Relaxed point defects in ScInO3 (Ibca)

Each is one defect in a periodic cell, named by the atoms that it adds and removes. Nearby atoms may have rearranged, and its site needn't be the most stable one. Unless it was free, the lattice is the bulk crystal's, which may come from another functional.

O in place of one In atom (In15O49Sc16, charge -3), loosely relaxed in r2SCAN:
80
Lattice="0 0 -9.9904 0 10.0201 0 10.0207 0 0" pbc="T T T"
In 7.548 0.367 -9.971
In 7.512 5.36 -9.983
In 2.519 9.656 -9.971
In 4.957 2.539 -9.618
In 0.033 7.473 -9.628
O 8.453 8.811 -8.851
O 3.443 1.146 -8.841
O 8.928 1.528 -8.777
O 6.605 3.829 -8.849
O 1.529 6.258 -8.788
O 0.985 3.353 -8.676
O 6.126 6.57 -8.74
O 3.957 8.489 -8.742
O 6.185 1.098 -8.373
O 8.823 6.084 -8.378
O 1.184 8.963 -8.382
O 3.955 3.761 -8.162
Sc 2.486 2.55 -7.553
Sc 0.438 4.988 -7.591
Sc 4.647 0.021 -7.453
Sc 9.684 0.011 -7.491
Sc 7.535 2.525 -7.488
Sc 5.341 4.977 -7.482
Sc 2.502 7.446 -7.53
Sc 7.535 7.494 -7.462
O 1.162 1.068 -6.562
O 8.849 3.92 -6.585
O 3.852 6.096 -6.556
O 6.194 8.925 -6.567
O 3.917 1.51 -6.174
O 6.126 3.452 -6.179
O 1.113 6.561 -6.199
O 8.94 8.486 -6.197
O 8.443 1.186 -6.12
O 1.574 3.826 -6.113
O 6.578 6.208 -6.096
O 3.448 8.817 -6.105
In 0.02 2.518 -5.33
In 4.99 7.506 -5.305
In 2.5 0.31 -4.978
In 7.496 4.661 -4.986
In 2.496 5.349 -4.973
In 7.515 9.689 -4.979
In 0.009 7.51 -4.655
In 4.982 2.516 -4.633
O 3.426 3.804 -3.874
O 8.404 6.208 -3.871
O 6.578 1.195 -3.85
O 1.082 1.473 -3.802
O 8.864 3.45 -3.809
O 6.097 8.486 -3.766
O 1.583 8.784 -3.824
O 3.908 6.549 -3.742
O 1.088 6.093 -3.481
O 3.844 1.045 -3.403
O 6.154 3.927 -3.368
O 8.85 8.932 -3.401
Sc 5.363 0.02 -2.486
Sc 7.499 2.518 -2.471
Sc 9.669 4.976 -2.506
Sc 7.524 7.497 -2.502
Sc 0.38 10.018 -2.486
Sc 2.513 2.531 -2.429
Sc 4.552 4.955 -2.36
Sc 2.497 7.415 -2.419
O 0.955 3.649 -1.909
O 8.866 1.103 -1.592
O 6.192 6.144 -1.563
O 2.506 5.604 -1.517
O 3.884 8.913 -1.545
O 4.04 3.288 -1.316
O 6.128 1.515 -1.177
O 8.932 6.557 -1.211
O 1.094 8.469 -1.186
O 1.589 1.132 -1.111
O 8.399 3.825 -1.114
O 6.658 8.86 -1.134
O 3.71 6.168 -0.878
In 0.058 2.539 -0.347
In 5.136 7.63 -0.275

O in place of one In atom (In15O49Sc16, charge -5), loosely relaxed in r2SCAN:
80
Lattice="0 0 -9.9904 0 10.0201 0 10.0207 0 0" pbc="T T T"
In 7.532 0.433 -9.951
In 2.512 4.654 -9.985
In 7.555 5.319 -9.968
In 2.524 9.688 -9.959
In 5.062 2.54 -9.614
In 0.016 7.521 -9.647
O 3.491 1.19 -8.869
O 1.602 6.194 -8.857
O 8.482 8.867 -8.887
O 8.957 1.583 -8.798
O 1.099 3.445 -8.791
O 6.582 3.849 -8.847
O 6.177 6.624 -8.804
O 3.943 8.473 -8.76
O 3.826 3.952 -8.47
O 8.905 6.157 -8.432
O 1.205 8.873 -8.443
O 6.175 1.124 -8.327
Sc 5.32 5.085 -7.573
Sc 4.671 0.021 -7.468
Sc 9.726 0.084 -7.52
Sc 2.491 7.524 -7.467
Sc 7.589 7.529 -7.482
Sc 2.49 2.5 -7.438
Sc 0.376 4.921 -7.444
Sc 7.495 2.521 -7.139
O 8.753 4.088 -6.772
O 1.339 0.979 -6.735
O 3.849 6.186 -6.613
O 6.17 8.897 -6.586
O 8.325 0.829 -6.421
O 5.673 3.719 -6.31
O 1.769 3.927 -6.274
O 3.988 1.516 -6.171
O 1.125 6.56 -6.183
O 8.987 8.37 -6.203
O 6.65 6.235 -6.124
O 3.439 8.839 -6.095
In 5.041 7.499 -5.344
In 2.468 0.406 -5.012
O 7.319 2.554 -5.046
In 7.619 4.646 -5.024
In 2.55 5.323 -5.003
In 7.549 9.635 -4.988
In 5.166 2.506 -4.652
In 0.03 7.495 -4.628
O 8.447 6.242 -3.853
O 1.626 8.804 -3.873
O 3.465 3.815 -3.846
O 3.93 6.532 -3.785
O 1.187 1.457 -3.681
O 9.137 3.661 -3.675
O 6.102 8.364 -3.75
O 6.655 0.86 -3.597
O 3.92 1.123 -3.399
O 1.227 6.114 -3.385
O 8.899 8.91 -3.385
O 6.189 3.944 -3.24
Sc 7.706 2.506 -2.851
Sc 0.403 0.031 -2.503
Sc 2.5 2.488 -2.545
Sc 4.667 4.971 -2.47
Sc 9.71 5.023 -2.466
Sc 2.527 7.513 -2.504
Sc 7.521 7.518 -2.489
Sc 5.379 0.015 -2.389
O 8.891 1.107 -1.626
O 1.228 3.924 -1.572
O 6.187 6.118 -1.568
O 3.823 8.903 -1.561
O 3.937 3.463 -1.212
O 8.921 6.592 -1.198
O 1.122 8.465 -1.222
O 1.595 1.192 -1.072
O 6.1 1.528 -1.142
O 8.486 3.83 -1.124
O 3.453 6.209 -1.111
O 6.608 8.838 -1.079
In 10.007 2.525 -0.356
In 5.038 7.521 -0.333

O in place of one In atom (In15O49Sc16, charge +2, atomic moments summing to 0.8 μB), loosely relaxed in r2SCAN:
80
Lattice="0 0 -9.9904 0 10.0201 0 10.0207 0 0" pbc="T T T"
In 4.951 2.52 -9.657
In 9.901 7.614 -9.722
O 1.786 6.16 -9.112
O 3.441 1.154 -8.87
O 6.541 3.831 -8.872
O 8.405 8.874 -8.853
O 8.963 1.563 -8.781
O 3.941 8.468 -8.752
O 1.052 3.416 -8.697
O 6.163 6.561 -8.75
O 8.965 6.131 -8.452
O 6.186 1.115 -8.403
O 1.161 8.808 -8.419
O 3.905 3.792 -8.193
Sc 4.7 0.018 -7.479
Sc 2.471 2.464 -7.503
Sc 7.517 2.501 -7.504
Sc 0.34 4.921 -7.486
Sc 5.407 5.029 -7.454
Sc 7.539 7.526 -7.464
Sc 9.673 10.018 -7.493
Sc 2.575 7.585 -7.403
O 1.181 1.031 -6.588
O 8.843 3.927 -6.604
O 3.85 6.096 -6.568
O 6.2 8.915 -6.579
O 1.121 6.521 -6.299
O 3.933 1.506 -6.211
O 6.129 3.464 -6.203
O 8.95 8.483 -6.219
O 8.452 1.189 -6.144
O 1.551 3.78 -6.098
O 6.597 6.206 -6.105
O 3.466 8.813 -6.091
In 10.017 2.477 -5.325
In 5.028 7.487 -5.287
In 2.509 0.346 -4.999
In 7.522 4.66 -4.997
In 2.509 5.298 -4.997
In 7.521 9.691 -4.997
In 5.025 2.477 -4.672
In 10.013 7.489 -4.709
O 3.469 3.779 -3.898
O 8.442 6.204 -3.888
O 1.556 8.815 -3.904
O 6.589 1.19 -3.85
O 1.088 1.509 -3.785
O 8.916 3.464 -3.789
O 6.09 8.484 -3.776
O 3.898 6.519 -3.695
O 3.84 1.03 -3.411
O 6.199 3.929 -3.39
O 1.168 6.099 -3.427
O 8.842 8.914 -3.415
Sc 2.444 7.585 -2.592
Sc 0.32 0.019 -2.516
Sc 5.366 -0.001 -2.501
Sc 2.55 2.459 -2.497
Sc 7.523 2.502 -2.489
Sc 4.68 4.922 -2.512
Sc 9.633 5.031 -2.54
Sc 7.502 7.529 -2.532
O 1.118 3.789 -1.804
O 8.854 1.116 -1.59
O 3.858 8.808 -1.576
O 6.073 6.133 -1.544
O 3.964 3.416 -1.299
O 6.073 1.565 -1.212
O 8.877 6.561 -1.245
O 1.077 8.468 -1.243
O 1.578 1.152 -1.126
O 8.499 3.832 -1.123
O 6.633 8.875 -1.143
O 3.228 6.158 -0.883
In 0.068 2.518 -0.336
In 5.138 7.615 -0.271
In 7.519 0.403 -0.002
In 7.518 5.339 -0.003
O 2.505 5.385 -0.004
In 2.509 9.641 -0.002

O in place of one In atom (In15O49Sc16, charge -2, atomic moments summing to 0.9 μB), loosely relaxed in r2SCAN:
80
Lattice="0 0 -9.9904 0 10.0201 0 10.0207 0 0" pbc="T T T"
In 7.536 0.37 -9.97
In 7.512 5.352 -9.976
In 2.498 9.653 -9.976
In 4.956 2.536 -9.632
In 0.019 7.485 -9.639
O 3.434 1.146 -8.862
O 6.601 3.825 -8.855
O 8.444 8.812 -8.862
O 8.92 1.528 -8.791
O 1.512 6.283 -8.786
O 0.97 3.367 -8.664
O 6.125 6.563 -8.74
O 3.935 8.485 -8.748
O 6.174 1.096 -8.374
O 8.817 6.082 -8.386
O 1.175 8.976 -8.399
O 3.957 3.761 -8.188
Sc 2.48 2.556 -7.569
Sc 0.423 4.997 -7.584
Sc 4.642 0.018 -7.463
Sc 9.669 0.014 -7.503
Sc 7.528 2.518 -7.498
Sc 5.346 4.973 -7.48
Sc 2.483 7.46 -7.513
Sc 7.531 7.494 -7.469
O 1.155 1.078 -6.578
O 8.847 3.921 -6.59
O 6.184 8.922 -6.578
O 3.845 6.096 -6.546
O 3.914 1.521 -6.189
O 6.124 3.451 -6.177
O 1.111 6.552 -6.168
O 8.932 8.482 -6.21
O 8.436 1.186 -6.125
O 1.578 3.83 -6.113
O 6.576 6.208 -6.09
O 3.444 8.817 -6.096
In 0.01 2.526 -5.354
In 4.991 7.502 -5.304
In 2.492 0.352 -5.018
In 7.516 4.659 -5.003
In 2.499 5.338 -4.968
In 7.503 9.683 -5.002
In 9.983 7.49 -4.671
In 4.987 2.492 -4.643
O 3.445 3.805 -3.879
O 8.418 6.197 -3.864
O 1.531 8.834 -3.894
O 6.568 1.177 -3.848
O 1.077 1.512 -3.803
O 8.885 3.45 -3.8
O 6.091 8.482 -3.766
O 3.902 6.546 -3.7
O 3.821 1.013 -3.4
O 6.176 3.912 -3.389
O 1.129 6.123 -3.411
O 8.831 8.93 -3.405
Sc 2.423 7.583 -2.589
Sc 0.338 0.04 -2.502
Sc 5.357 0.009 -2.492
Sc 7.504 2.506 -2.477
Sc 9.661 4.973 -2.493
Sc 7.516 7.503 -2.506
Sc 2.508 2.526 -2.436
Sc 4.644 4.883 -2.406
O 1.034 3.745 -1.815
O 8.862 1.117 -1.602
O 6.142 6.144 -1.578
O 3.853 8.781 -1.569
O 4.065 3.261 -1.364
O 2.805 5.79 -1.363
O 6.131 1.499 -1.186
O 8.91 6.558 -1.21
O 1.075 8.48 -1.235
O 1.58 1.138 -1.127
O 8.404 3.829 -1.127
O 6.633 8.855 -1.133
O 3.824 5.817 -0.477
In 0.064 2.558 -0.34
In 5.14 7.628 -0.252

Sc in place of one O atom (In16O47Sc17, charge +1), loosely relaxed in r2SCAN:
80
Lattice="0 0 -9.9904 0 10.0201 0 10.0207 0 0" pbc="T T T"
In 7.515 0.366 -9.953
In 7.494 5.411 -9.971
In 2.517 4.712 -9.914
In 10.007 7.604 -9.668
In 5.049 2.551 -9.585
O 1.537 6.271 -8.87
O 3.41 1.205 -8.832
O 6.63 3.853 -8.816
O 6.117 6.577 -8.765
O 3.951 8.536 -8.822
O 8.431 8.884 -8.775
Sc 1.396 1.315 -8.661
O 9.144 1.559 -8.749
O 1.186 3.436 -8.566
O 1.156 9.17 -8.512
O 6.227 1.147 -8.359
O 3.893 3.99 -8.353
O 8.842 6.198 -8.417
Sc 4.659 0.051 -7.46
Sc 0.267 5.156 -7.482
Sc 7.445 7.531 -7.456
Sc 2.514 7.587 -7.483
Sc 7.55 2.58 -7.4
Sc 5.391 5.069 -7.436
Sc 9.514 9.932 -7.288
Sc 2.726 2.967 -6.987
O 3.935 6.377 -6.795
O 1.236 1.056 -6.667
O 8.762 4.079 -6.625
O 6.179 8.991 -6.571
O 1.048 6.637 -6.274
O 6.102 3.468 -6.164
O 8.507 1.242 -6.065
O 3.939 1.577 -6.107
O 6.572 6.239 -6.076
O 8.859 8.43 -6.126
O 3.421 8.93 -6.125
In 0.205 2.776 -5.285
In 4.978 7.567 -5.324
In 2.563 5.149 -5.15
In 7.495 4.702 -4.958
In 2.489 0.357 -4.913
In 7.502 9.727 -4.949
In 4.996 2.547 -4.562
In 0.011 7.49 -4.626
O 1.55 8.806 -3.872
O 6.552 1.212 -3.843
O 8.444 6.226 -3.841
O 3.912 6.466 -3.847
O 6.1 8.497 -3.773
O 8.893 3.49 -3.739
O 3.412 3.736 -3.655
O 1.095 1.492 -3.633
O 1.18 6.039 -3.451
O 6.162 3.95 -3.372
O 8.837 8.95 -3.372
O 3.821 1.065 -3.295
Sc 2.502 7.406 -2.61
Sc 5.401 0.012 -2.482
Sc 7.467 2.532 -2.52
Sc 4.617 4.999 -2.465
Sc 9.657 5.066 -2.518
Sc 7.502 7.529 -2.49
Sc 0.313 9.998 -2.468
Sc 2.516 2.48 -2.375
O 3.912 8.807 -1.73
O 8.811 1.132 -1.577
O 6.177 6.114 -1.594
O 1.128 3.943 -1.48
O 1.13 8.441 -1.265
O 6.093 1.556 -1.174
O 8.334 3.911 -1.171
O 8.93 6.596 -1.207
O 3.895 3.473 -1.094
O 3.424 6.203 -1.122
O 6.607 8.846 -1.095
O 1.504 1.188 -0.848
In 9.824 2.672 -0.451
In 5.044 7.484 -0.35
In 2.684 9.501 -0.219

Sc in place of one O atom (In16O47Sc17, charge +3), loosely relaxed in r2SCAN:
80
Lattice="0 0 -9.9904 0 10.0201 0 10.0207 0 0" pbc="T T T"
In 2.461 4.683 -9.97
In 7.478 5.376 -9.988
In 2.511 9.739 -9.945
In 4.975 2.515 -9.616
In 0.003 7.541 -9.647
O 6.533 3.846 -8.851
O 8.932 1.576 -8.793
O 1.592 6.251 -8.825
O 6.148 6.702 -8.751
O 4.1 8.58 -8.76
Sc 6.245 8.798 -8.759
O 1.03 3.529 -8.749
O 8.318 8.84 -8.744
O 3.418 1.229 -8.631
O 6.143 0.909 -8.43
O 3.787 3.942 -8.359
O 8.874 6.099 -8.389
O 1.161 8.963 -8.387
Sc 9.666 0.055 -7.457
Sc 2.339 2.628 -7.5
Sc 7.517 2.563 -7.471
Sc 0.36 5.047 -7.451
Sc 5.31 5.014 -7.473
Sc 2.468 7.539 -7.444
Sc 4.491 0.192 -7.222
Sc 7.808 7.262 -7.151
O 6.177 8.869 -6.663
O 1.173 1.154 -6.566
O 8.801 3.958 -6.587
O 3.816 6.17 -6.579
O 6.049 3.461 -6.264
O 1.054 6.618 -6.194
O 8.427 1.22 -6.121
O 1.518 3.875 -6.089
O 6.534 6.167 -6.065
O 8.958 8.545 -6.106
O 3.428 8.921 -6.086
In 9.983 2.546 -5.286
In 4.991 7.532 -5.286
In 2.475 5.385 -4.968
In 2.499 0.448 -4.908
In 7.446 4.639 -4.95
In 7.509 9.746 -4.917
In 4.823 2.408 -4.808
In -0.001 7.562 -4.561
O 6.501 1.21 -3.85
O 8.377 6.246 -3.854
O 1.556 8.897 -3.858
O 8.885 3.52 -3.772
O 3.359 3.825 -3.849
O 3.885 6.577 -3.77
O 1.057 1.596 -3.741
O 6.081 8.519 -3.737
O 6.082 3.892 -3.47
O 1.124 6.138 -3.393
O 8.816 8.962 -3.311
O 3.764 1.086 -3.206
Sc 7.422 2.588 -2.557
Sc 4.595 4.946 -2.555
Sc 0.371 0.041 -2.477
Sc 9.624 5.045 -2.484
Sc 7.494 7.524 -2.482
Sc 2.432 7.555 -2.523
Sc 5.312 0.059 -2.445
Sc 2.478 2.541 -2.445
O 8.886 1.227 -1.708
O 1.13 3.974 -1.568
O 6.123 6.096 -1.598
O 3.793 8.906 -1.559
O 6.102 1.594 -1.19
O 3.892 3.478 -1.165
O 3.286 6.14 -1.214
O 8.885 6.596 -1.178
O 1.073 8.526 -1.188
O 8.385 3.859 -1.134
O 1.559 1.237 -1.04
O 6.511 8.87 -0.884
In 4.792 7.336 -0.512
In 10.007 2.599 -0.368
In 7.69 0.553 -0.18

Sc in place of one O atom (In16O47Sc17, charge +5), loosely relaxed in r2SCAN:
80
Lattice="0 0 -9.9904 0 10.0201 0 10.0207 0 0" pbc="T T T"
In 7.559 0.374 -9.989
In 5.061 2.578 -9.672
In 0.03 7.6 -9.651
O 3.524 1.226 -8.931
O 6.678 3.842 -8.874
O 1.597 6.273 -8.931
O 8.513 8.892 -8.866
O 9.017 1.567 -8.769
O 6.127 6.574 -8.81
O 3.957 8.507 -8.809
O 1.193 3.525 -8.669
O 3.91 3.954 -8.463
O 8.854 6.149 -8.456
O 6.273 1.142 -8.382
O 1.241 9.011 -8.374
Sc 0.315 5.161 -7.665
Sc 4.721 -0.001 -7.567
Sc 2.699 2.455 -7.617
Sc 2.562 7.545 -7.557
Sc 7.547 7.521 -7.573
Sc 9.763 0.058 -7.473
Sc 7.62 2.531 -7.509
Sc 5.443 5.035 -7.524
O 6.148 8.836 -6.737
O 1.253 1.323 -6.578
O 3.851 6.078 -6.624
O 9.152 3.933 -6.511
O 4.029 1.508 -6.285
O 1.094 6.47 -6.255
O 6.252 3.481 -6.232
O 6.645 6.211 -6.162
O 8.972 8.474 -6.249
O 3.462 8.821 -6.141
O 8.547 1.191 -5.969
Sc 0.412 2.775 -5.383
In 5.01 7.454 -5.385
In 7.368 9.491 -5.223
In 2.555 0.347 -5.038
In 7.611 4.714 -5.042
In 2.51 5.512 -5.02
O 2.259 3.498 -4.851
In 5.142 2.44 -4.786
In 0.044 7.555 -4.689
O 8.505 6.234 -3.874
O 6.679 1.195 -3.844
In 8.795 1.255 -3.798
O 0.905 1.436 -3.786
O 8.892 3.408 -3.772
O 3.969 6.421 -3.795
O 6.083 8.488 -3.847
O 1.648 8.846 -3.84
O 3.851 1.278 -3.492
O 6.023 3.951 -3.497
O 1.212 6.177 -3.398
O 8.885 9.084 -3.45
Sc 2.415 2.525 -2.562
Sc 5.371 0.029 -2.514
Sc 9.716 5.106 -2.481
Sc 2.598 7.503 -2.489
Sc 7.571 7.578 -2.521
Sc 4.762 5.162 -2.396
Sc 0.553 9.865 -2.345
Sc 7.238 2.865 -2.242
O 3.877 8.988 -1.65
O 8.882 1.192 -1.641
O 1.188 3.947 -1.577
O 6.286 6.151 -1.62
O 3.916 3.517 -1.395
O 1.631 1.212 -1.164
O 6.092 1.584 -1.201
O 8.982 6.646 -1.244
O 1.238 8.421 -1.165
O 6.623 8.903 -1.187
O 8.492 3.914 -1.101
O 3.537 6.266 -1.098
In 0.063 2.562 -0.308
In 5.086 7.602 -0.344
In 2.556 4.724 -0.029
In 7.552 5.43 -0.002
In 2.59 9.702 -0.002

Sc in place of one O atom (In16O47Sc17, charge +2, atomic moments summing to 0.8 μB), loosely relaxed in r2SCAN:
80
Lattice="0 0 -9.9904 0 10.0201 0 10.0207 0 0" pbc="T T T"
In 7.525 0.366 -9.961
In 7.487 5.418 -9.977
In 2.513 4.718 -9.939
In 10.004 7.615 -9.66
In 5.06 2.554 -9.609
O 1.537 6.283 -8.874
O 3.402 1.234 -8.795
O 9.151 1.565 -8.753
O 6.651 3.851 -8.813
O 6.098 6.579 -8.757
O 3.941 8.515 -8.805
O 8.437 8.89 -8.768
Sc 1.369 1.339 -8.67
O 1.192 3.453 -8.59
O 1.166 9.202 -8.458
O 6.231 1.14 -8.364
O 3.914 4.003 -8.39
O 8.828 6.19 -8.41
Sc 4.669 0.03 -7.463
Sc 0.267 5.16 -7.513
Sc 2.525 7.547 -7.467
Sc 7.441 7.533 -7.457
Sc 7.548 2.561 -7.416
Sc 5.41 5.065 -7.446
Sc 9.515 9.926 -7.286
Sc 2.807 2.913 -7.063
O 3.854 6.229 -6.686
O 1.229 1.193 -6.62
O 8.856 4.009 -6.584
O 6.169 8.969 -6.563
O 1.041 6.609 -6.26
O 6.122 3.469 -6.175
O 8.507 1.23 -6.059
O 3.976 1.544 -6.101
O 6.568 6.229 -6.082
O 8.859 8.43 -6.129
O 3.418 8.894 -6.127
In 0.156 2.711 -5.283
In 4.966 7.532 -5.307
In 2.435 5.149 -5.083
In 7.51 4.702 -4.962
In 2.517 0.349 -4.915
In 7.489 9.71 -4.945
In 5.022 2.535 -4.566
In 0.002 7.505 -4.621
O 1.547 8.827 -3.867
O 6.561 1.204 -3.839
O 8.44 6.23 -3.842
O 3.872 6.457 -3.844
O 6.087 8.486 -3.767
O 1.101 1.531 -3.681
O 8.917 3.493 -3.749
O 3.419 3.751 -3.73
O 6.172 3.951 -3.383
O 1.163 6.064 -3.438
O 8.838 8.958 -3.37
O 3.82 1.078 -3.294
Sc 2.5 7.427 -2.593
Sc 5.398 0.01 -2.479
Sc 7.47 2.532 -2.523
Sc 4.627 5.011 -2.483
Sc 9.644 5.08 -2.508
Sc 7.5 7.535 -2.486
Sc 0.317 10.013 -2.476
Sc 2.524 2.498 -2.4
O 3.903 8.824 -1.712
O 8.822 1.14 -1.583
O 6.173 6.118 -1.596
O 1.132 3.953 -1.505
O 6.103 1.56 -1.18
O 8.327 3.92 -1.182
O 8.927 6.607 -1.198
O 1.121 8.469 -1.247
O 3.902 3.478 -1.13
O 3.424 6.209 -1.13
O 6.604 8.849 -1.091
O 1.517 1.209 -0.851
In 9.822 2.69 -0.47
In 5.039 7.488 -0.354
In 2.679 9.515 -0.192

Sc in place of one O atom (In16O47Sc17, charge +4, atomic moments summing to 0.6 μB), loosely relaxed in r2SCAN:
80
Lattice="0 0 -9.9904 0 10.0201 0 10.0207 0 0" pbc="T T T"
In 2.453 4.689 -9.982
In 7.472 5.374 -9.977
In 2.503 9.743 -9.945
In 4.975 2.526 -9.63
In 10.017 7.538 -9.639
O 8.937 1.573 -8.786
O 1.011 3.54 -8.761
O 6.527 3.841 -8.832
O 1.588 6.25 -8.821
O 4.106 8.601 -8.757
Sc 6.283 8.773 -8.758
O 6.137 6.697 -8.745
O 8.331 8.837 -8.742
O 3.417 1.249 -8.643
O 6.151 0.9 -8.444
O 3.775 3.954 -8.375
O 8.866 6.099 -8.383
O 1.169 8.968 -8.382
Sc 9.671 0.046 -7.459
Sc 7.516 2.541 -7.472
Sc 2.322 2.651 -7.543
Sc 5.293 5.016 -7.472
Sc 0.349 5.053 -7.449
Sc 2.454 7.536 -7.444
Sc 4.489 0.162 -7.291
Sc 7.806 7.248 -7.132
O 6.181 8.858 -6.663
O 1.216 1.148 -6.554
O 8.783 3.952 -6.582
O 3.814 6.189 -6.578
O 5.992 3.403 -6.248
O 1.05 6.616 -6.192
O 8.447 1.214 -6.122
O 1.523 3.869 -6.096
O 6.523 6.139 -6.061
O 8.963 8.538 -6.104
O 3.435 8.962 -6.074
In 9.986 2.548 -5.286
In 4.992 7.536 -5.282
In 2.476 5.39 -4.974
In 2.403 0.368 -4.908
In 7.468 4.642 -4.947
In 7.523 9.742 -4.92
In 4.941 2.504 -4.656
In 10.001 7.535 -4.556
O 3.385 3.826 -3.871
O 6.535 1.223 -3.847
O 8.896 3.519 -3.764
O 8.373 6.246 -3.847
O 3.882 6.582 -3.764
O 1.517 8.857 -3.834
O 1.045 1.578 -3.738
O 6.08 8.531 -3.737
O 3.796 1.097 -3.422
O 6.119 3.931 -3.43
O 1.128 6.118 -3.391
O 8.804 8.96 -3.304
Sc 0.35 0.023 -2.459
Sc 5.315 0.045 -2.47
Sc 2.456 2.55 -2.47
Sc 7.459 2.593 -2.527
Sc 4.595 4.979 -2.533
Sc 9.623 5.049 -2.475
Sc 2.418 7.54 -2.512
Sc 7.494 7.526 -2.47
O 8.889 1.225 -1.691
O 1.139 3.961 -1.586
O 6.116 6.108 -1.584
O 3.782 8.945 -1.58
O 6.084 1.594 -1.211
O 3.884 3.471 -1.19
O 3.29 6.153 -1.201
O 8.881 6.594 -1.172
O 1.072 8.523 -1.172
O 1.582 1.239 -1.063
O 8.395 3.859 -1.114
O 6.506 8.875 -0.886
In 4.789 7.367 -0.513
In 10.013 2.59 -0.368
In 7.674 0.565 -0.172

In in place of one O atom (In17O47Sc16, charge +1), loosely relaxed in r2SCAN:
80
Lattice="0 0 -9.9904 0 10.0201 0 10.0207 0 0" pbc="T T T"
In 7.515 5.349 -9.982
In 2.52 9.659 -9.96
In 5.099 2.421 -9.651
In 9.93 7.574 -9.713
In 3.364 4.584 -9.135
O 3.492 1.198 -8.83
O 9.001 1.549 -8.779
O 1.283 3.452 -8.814
O 6.59 3.814 -8.816
O 8.45 8.847 -8.843
O 6.161 6.56 -8.728
O 3.944 8.492 -8.735
O 1.941 6.026 -8.553
O 6.252 1.064 -8.39
O 8.938 6.105 -8.384
O 1.175 8.838 -8.394
Sc 7.593 2.484 -7.491
Sc 0.44 4.995 -7.468
Sc 7.589 7.52 -7.463
Sc 4.727 9.997 -7.459
Sc 9.677 9.984 -7.488
Sc 2.418 2.314 -7.431
Sc 5.578 5.062 -7.364
Sc 2.53 7.535 -7.39
O 1.191 0.997 -6.572
O 8.901 3.889 -6.588
O 6.235 8.9 -6.576
O 3.935 6.03 -6.525
O 3.946 1.532 -6.202
O 6.145 3.431 -6.191
O 8.976 8.472 -6.2
O 8.488 1.165 -6.13
O 1.619 3.754 -6.119
O 6.674 6.215 -6.079
O 1.121 6.517 -6.12
O 3.516 8.823 -6.063
In 0.024 2.472 -5.305
In 5.038 7.484 -5.298
In 2.558 0.312 -4.952
In 7.533 4.618 -4.993
In 7.537 9.677 -4.987
In 2.513 5.301 -4.94
In 5.02 2.497 -4.631
In 10.017 7.493 -4.614
O 6.594 1.177 -3.863
O 8.414 6.19 -3.895
O 1.591 8.799 -3.875
O 1.124 1.479 -3.802
O 8.877 3.406 -3.812
O 3.461 3.788 -3.83
O 6.064 8.504 -3.785
O 3.919 6.53 -3.726
O 3.863 1.057 -3.392
O 6.189 3.912 -3.378
O 8.84 8.913 -3.401
O 1.158 6.082 -3.323
Sc 9.48 4.974 -2.581
Sc 2.564 7.609 -2.556
Sc 0.351 0.005 -2.502
Sc 7.511 2.471 -2.493
Sc 7.435 7.519 -2.515
Sc 5.376 10.013 -2.494
Sc 2.545 2.46 -2.447
Sc 4.648 4.957 -2.438
O 1.031 3.696 -1.908
O 8.867 1.089 -1.59
O 6.11 6.096 -1.561
O 3.856 8.9 -1.569
O 6.129 1.518 -1.22
O 8.705 6.637 -1.238
O 1.105 8.531 -1.237
O 1.601 1.151 -1.099
O 3.92 3.429 -1.147
O 8.425 3.814 -1.126
O 6.574 8.841 -1.117
O 3.444 6.114 -0.997
In 1.37 5.553 -0.798
In 0.067 2.507 -0.351
In 5.038 7.523 -0.292
In 7.564 0.334 -0.019

In in place of one O atom (In17O47Sc16, charge +3), loosely relaxed in r2SCAN:
80
Lattice="0 0 -9.9904 0 10.0201 0 10.0207 0 0" pbc="T T T"
In 5.02 2.519 -9.755
In 10.002 7.518 -9.672
O 0.943 3.561 -8.868
O 1.561 6.188 -8.852
O 3.829 8.295 -8.87
O 3.464 1.106 -8.751
O 8.939 1.534 -8.789
O 6.536 3.834 -8.849
O 6.098 6.591 -8.771
O 8.423 8.832 -8.84
O 8.836 6.096 -8.411
O 1.148 8.92 -8.405
O 6.091 1.184 -8.238
O 3.832 3.713 -8.223
Sc 2.079 2.452 -7.717
Sc 4.753 9.591 -7.709
Sc 7.663 2.569 -7.53
Sc 0.311 5.071 -7.475
Sc 5.372 5.126 -7.506
Sc 2.423 7.487 -7.484
Sc 7.57 7.469 -7.47
Sc 9.634 9.961 -7.477
In 4.63 2.158 -6.852
O 1.188 1.038 -6.561
O 8.845 3.944 -6.559
O 3.816 6.128 -6.596
O 6.23 8.856 -6.592
O 6.11 3.478 -6.171
O 1.558 3.76 -6.198
O 1.073 6.533 -6.199
O 8.942 8.464 -6.198
O 3.492 8.92 -6.207
O 8.46 1.201 -6.137
O 6.571 6.165 -6.121
In 10.011 2.494 -5.291
In 5.014 7.498 -5.305
In 2.494 0.302 -4.986
In 7.532 4.691 -4.956
In 2.494 5.301 -5.016
In 7.528 9.689 -4.99
In 10.016 7.504 -4.636
In 5.072 2.539 -4.279
O 8.448 6.212 -3.857
O 1.577 8.809 -3.89
O 6.624 1.174 -3.799
O 1.091 1.52 -3.772
O 8.933 3.468 -3.766
O 3.426 3.824 -3.819
O 3.908 6.544 -3.794
O 6.105 8.479 -3.783
O 3.815 1.053 -3.421
O 1.177 6.08 -3.42
O 8.849 8.93 -3.401
O 6.232 3.96 -3.298
Sc 2.441 2.502 -2.486
Sc 7.586 2.493 -2.469
Sc 9.663 5.032 -2.501
Sc 4.633 5.064 -2.485
Sc 2.487 7.505 -2.522
Sc 7.53 7.518 -2.497
Sc 0.352 9.986 -2.503
Sc 5.369 9.956 -2.483
O 8.859 1.064 -1.596
O 1.155 3.908 -1.627
O 6.181 6.104 -1.597
O 3.825 8.918 -1.601
O 6.124 1.508 -1.19
O 3.871 3.487 -1.184
O 3.414 6.188 -1.156
O 8.922 6.551 -1.215
O 1.079 8.466 -1.234
O 1.578 1.202 -1.081
O 8.437 3.822 -1.12
O 6.573 8.825 -1.11
In 9.976 2.498 -0.418
In 5.01 7.467 -0.413
In 2.441 4.706 -0.052
In 7.548 0.319 -0.015
In 7.505 5.351 -0.01
In 2.477 9.647 -0.018
